Relaxed structures from a DFT study of these cases:
- Hf(NO3)4 adsorbed on bare C54-TiSi2(001)
- the reaction Hf(NO3)4 → HfN3O10* + NO2* (in which further bonds part too) on bare C54-TiSi2(001)

They can include metastable forms and reference structures, such as a clean host or a free molecule. Learned potentials proposed many of the starting structures, and made any amorphous part.

A slab (HfN4O12Si64Ti32), relaxed in r2SCAN+rVV10 with the first 48 atoms held:
113
Lattice="12.5473 0 0 -1.763 12.492 0 0 0 27.5" pbc="T T F"
Si 4.962 0.254 6
Ti 2.242 0.781 6
Si 12.07 1.307 6
Si 9.447 1.816 6
Ti 6.727 2.342 6
Si 4.008 2.869 6
Si 1.384 3.377 6
Ti 11.212 3.904 6
Si 8.493 4.43 6
Si 5.869 4.939 6
Ti 3.15 5.465 6
Si 0.43 5.992 6
Si 10.354 6.5 6
Ti 7.634 7.027 6
Si 4.915 7.553 6
Si 2.292 8.062 6
Ti -0.428 8.588 6
Si 9.4 9.115 6
Si 6.776 9.623 6
Ti 4.057 10.15 6
Si 1.338 10.676 6
Si -1.286 11.184 6
Ti 8.542 11.711 6
Si 5.822 12.238 6
Ti 0 0 8.127
Si 9.828 0.527 8.127
Si 7.204 1.035 8.127
Ti 4.485 1.562 8.127
Si 1.765 2.088 8.127
Si 11.689 2.596 8.127
Ti 8.97 3.123 8.127
Si 6.25 3.65 8.127
Si 3.627 4.158 8.127
Ti 0.907 4.684 8.127
Si 10.735 5.211 8.127
Si 8.112 5.719 8.127
Ti 5.392 6.246 8.127
Si 2.673 6.773 8.127
Si 0.049 7.281 8.127
Ti 9.877 7.808 8.127
Si 7.158 8.334 8.127
Si 4.534 8.842 8.127
Ti 1.814 9.369 8.127
Si -0.905 9.896 8.127
Si 9.019 10.404 8.127
Ti 6.299 10.93 8.127
Si 3.58 11.457 8.127
Si 0.956 11.965 8.127
Ti 10.734 1.6 10.218
Si 5.401 2.622 10.25
Ti 7.184 4.675 10.243
Si 4.46 5.198 10.243
Ti -0.88 6.233 10.242
Ti 6.281 0.013 10.313
Si 3.546 0.529 10.299
Si 0.914 1.053 10.258
Si 8.016 2.129 10.278
Ti 2.684 3.133 10.286
Si -0.042 3.673 10.282
Si 9.911 4.154 10.278
Si 1.846 5.711 10.284
Si 8.955 6.737 10.259
Si 6.345 7.242 10.301
Ti 3.609 7.804 10.305
Si 0.905 8.286 10.252
Si 10.81 8.811 10.302
Ti 8.097 9.359 10.329
Si 5.397 9.863 10.262
Si 2.719 10.445 10.283
Si 9.844 11.524 10.338
Si 7.21 11.987 10.255
Ti 0.003 10.925 10.406
Si 5.752 1.489 12.343
Si 4.168 6.367 12.313
Si 3.074 9.242 12.326
Si 5.084 11.026 12.332
Si 11.143 0.491 12.43
Ti 8.463 0.806 12.385
Si 3.16 1.766 12.403
Ti 0.433 2.345 12.393
Si 10.274 2.848 12.396
Si 7.648 3.405 12.417
Ti 4.911 3.913 12.406
Si 2.166 4.496 12.391
Si -0.393 4.965 12.404
Ti 9.449 5.433 12.435
Si 6.759 5.905 12.412
Si 11.236 7.504 12.406
Si 8.66 7.891 12.363
Si 0.376 9.396 12.412
Si 7.651 10.882 12.365
Ti 1.408 7.025 12.501
Ti 5.891 8.565 12.499
Ti 10.302 10.165 12.507
Si -0.577 12.341 12.481
Ti 2.342 11.754 12.591
O -1.347 11.465 13.928
O 0.186 9.722 14.155
N -1.214 10.107 14.322
O 2.324 11.571 14.418
O 5.761 8.368 14.526
O 1.798 7.641 14.558
N 4.738 8.253 15.278
Hf 1.97 9.868 15.259
O 4.024 9.313 15.397
N 1.329 7.16 15.719
O 0.988 6.024 15.826
O 4.462 7.221 15.834
O 1.301 8.044 16.609
O 0.499 10.795 16.597
O 2.537 10.589 17.233
N 1.354 11.024 17.537
O 1.093 11.566 18.558

A slab (HfN4O12Si64Ti32, net moment 1 μB), relaxed in r2SCAN+rVV10 with the first 48 atoms held:
113
Lattice="12.5473 0 0 -1.763 12.492 0 0 0 27.5" pbc="T T F"
Si 4.962 0.254 6
Ti 2.242 0.781 6
Si 12.07 1.307 6
Si 9.447 1.816 6
Ti 6.727 2.342 6
Si 4.008 2.869 6
Si 1.384 3.377 6
Ti 11.212 3.904 6
Si 8.493 4.43 6
Si 5.869 4.939 6
Ti 3.15 5.465 6
Si 0.43 5.992 6
Si 10.354 6.5 6
Ti 7.634 7.027 6
Si 4.915 7.553 6
Si 2.292 8.062 6
Ti -0.428 8.588 6
Si 9.4 9.115 6
Si 6.776 9.623 6
Ti 4.057 10.15 6
Si 1.338 10.676 6
Si -1.286 11.184 6
Ti 8.542 11.711 6
Si 5.822 12.238 6
Ti 0 0 8.127
Si 9.828 0.527 8.127
Si 7.204 1.035 8.127
Ti 4.485 1.562 8.127
Si 1.765 2.088 8.127
Si 11.689 2.596 8.127
Ti 8.97 3.123 8.127
Si 6.25 3.65 8.127
Si 3.627 4.158 8.127
Ti 0.907 4.684 8.127
Si 10.735 5.211 8.127
Si 8.112 5.719 8.127
Ti 5.392 6.246 8.127
Si 2.673 6.773 8.127
Si 0.049 7.281 8.127
Ti 9.877 7.808 8.127
Si 7.158 8.334 8.127
Si 4.534 8.842 8.127
Ti 1.814 9.369 8.127
Si -0.905 9.896 8.127
Si 9.019 10.404 8.127
Ti 6.299 10.93 8.127
Si 3.58 11.457 8.127
Si 0.956 11.965 8.127
Si 0.947 1.026 10.235
Si 8.263 1.921 10.221
Si 5.222 2.681 10.2
Si 6.314 7.283 10.227
Ti 8.087 9.377 10.212
Si 5.376 9.909 10.244
Ti 6.27 0.024 10.346
Si 3.557 0.54 10.301
Ti 10.809 1.544 10.32
Ti 2.658 3.121 10.278
Si -0.038 3.672 10.258
Ti 7.185 4.667 10.344
Si 4.458 5.231 10.278
Si 1.84 5.716 10.287
Si 8.947 6.819 10.283
Ti 3.609 7.812 10.281
Si 0.896 8.309 10.276
Si 10.812 8.842 10.251
Si 2.744 10.412 10.261
Ti 0.042 10.926 10.3
Si 9.857 11.454 10.261
Si 7.238 11.921 10.342
Si 9.812 4.185 10.352
Ti 11.66 6.241 10.37
Si 6.747 2.358 11.882
Ti 0.484 2.349 12.332
Si 6.673 6.147 12.286
Si 3.107 9.211 12.349
Si 11.341 0.116 12.377
Si 3.338 1.788 12.403
Si 10.437 3.034 12.388
Si 2.139 4.449 12.366
Si 4.086 6.405 12.368
Si 11.075 7.714 12.351
Si 8.497 8.163 12.394
Ti 5.845 8.57 12.361
Si 0.485 9.472 12.366
Ti 10.362 10.165 12.397
Si 7.684 10.561 12.418
Si 5.074 11 12.38
Ti 2.169 11.647 12.413
Si -0.446 12.404 12.36
Ti 4.926 3.983 12.532
Ti 9.399 5.615 12.538
Ti 1.404 7.029 12.507
Si -0.366 4.831 12.583
Ti 8.575 0.681 12.671
Si 5.913 0.539 13.103
O 9.309 2.507 13.529
O 6.228 3.792 14.319
O -0.597 5.137 14.311
O 8.898 5.209 14.265
O 0.899 6.726 14.326
O 8.75 0.053 14.652
N 0.123 6.003 15.06
Hf 8.528 3.553 15.166
N 5.833 4.293 15.47
O 4.712 4.683 15.627
O 7.836 1.638 15.749
N 8.429 0.485 15.772
O 10.515 2.955 15.847
O 6.758 4.321 16.335
N 10.45 3.616 16.961
O 9.302 4.197 17.101
O 11.33 3.679 17.749

A slab (HfN4O12Si64Ti32), relaxed in r2SCAN+rVV10 with the first 48 atoms held:
113
Lattice="12.5473 0 0 -1.763 12.492 0 0 0 27.5" pbc="T T F"
Si 4.962 0.254 6
Ti 2.242 0.781 6
Si 12.07 1.307 6
Si 9.447 1.816 6
Ti 6.727 2.342 6
Si 4.008 2.869 6
Si 1.384 3.377 6
Ti 11.212 3.904 6
Si 8.493 4.43 6
Si 5.869 4.939 6
Ti 3.15 5.465 6
Si 0.43 5.992 6
Si 10.354 6.5 6
Ti 7.634 7.027 6
Si 4.915 7.553 6
Si 2.292 8.062 6
Ti -0.428 8.588 6
Si 9.4 9.115 6
Si 6.776 9.623 6
Ti 4.057 10.15 6
Si 1.338 10.676 6
Si -1.286 11.184 6
Ti 8.542 11.711 6
Si 5.822 12.238 6
Ti 0 0 8.127
Si 9.828 0.527 8.127
Si 7.204 1.035 8.127
Ti 4.485 1.562 8.127
Si 1.765 2.088 8.127
Si 11.689 2.596 8.127
Ti 8.97 3.123 8.127
Si 6.25 3.65 8.127
Si 3.627 4.158 8.127
Ti 0.907 4.684 8.127
Si 10.735 5.211 8.127
Si 8.112 5.719 8.127
Ti 5.392 6.246 8.127
Si 2.673 6.773 8.127
Si 0.049 7.281 8.127
Ti 9.877 7.808 8.127
Si 7.158 8.334 8.127
Si 4.534 8.842 8.127
Ti 1.814 9.369 8.127
Si -0.905 9.896 8.127
Si 9.019 10.404 8.127
Ti 6.299 10.93 8.127
Si 3.58 11.457 8.127
Si 0.956 11.965 8.127
Ti 10.759 1.553 10.227
Si 6.306 7.308 10.228
Si 10.778 8.888 10.239
Ti 8.071 9.394 10.219
Si 2.723 10.437 10.245
Ti 4.516 12.476 10.238
Si 3.546 0.536 10.26
Si 0.936 1.036 10.26
Si 8.038 2.041 10.257
Si 5.44 2.567 10.318
Ti 2.685 3.123 10.308
Si -0.02 3.651 10.261
Si 4.494 5.18 10.287
Si 1.822 5.74 10.298
Si 8.935 6.818 10.311
Ti 3.597 7.812 10.314
Si 0.868 8.349 10.293
Si 5.346 9.92 10.276
Ti 0.019 10.955 10.271
Si 9.839 11.479 10.276
Si 7.244 11.941 10.271
Si 9.933 4.136 10.368
Ti 7.207 4.67 10.41
Ti 11.664 6.248 10.376
Si 6.595 6.208 12.327
Si 11.144 7.784 12.311
Si 3.102 9.301 12.327
Si 11.237 0.267 12.38
Ti 8.529 0.709 12.401
Si 5.879 1.25 12.4
Si 3.293 1.715 12.365
Ti 0.463 2.351 12.371
Si 10.369 2.698 12.44
Si 2.082 4.522 12.393
Si 4.069 6.324 12.372
Si 8.464 8.199 12.403
Ti 5.789 8.6 12.386
Si 0.513 9.615 12.378
Ti 10.313 10.188 12.411
Si 7.584 10.611 12.398
Si 4.983 11.186 12.402
Ti 2.232 11.716 12.405
Si -0.509 12.326 12.377
Si 7.967 3.224 12.498
Ti 5.036 3.88 12.542
Si -0.486 4.762 12.582
Ti 9.407 5.624 12.611
Ti 1.37 7.067 12.569
O 11.119 5.199 13.902
N 7.403 3.476 14.183
O 6.116 3.817 14.202
O 8.715 5.866 14.272
O 1.267 6.986 14.411
O 8.062 3.575 15.315
O 11.135 2.996 15.519
Hf 9.806 4.773 15.493
O 1.173 5.182 15.609
N 1.321 6.342 15.679
O 10.935 6.3 16.559
N 10.867 2.652 16.75
O 8.894 5.952 17.14
O 11.347 1.695 17.27
O 10.044 3.451 17.317
N 9.954 6.642 17.349
O 10.045 7.507 18.158
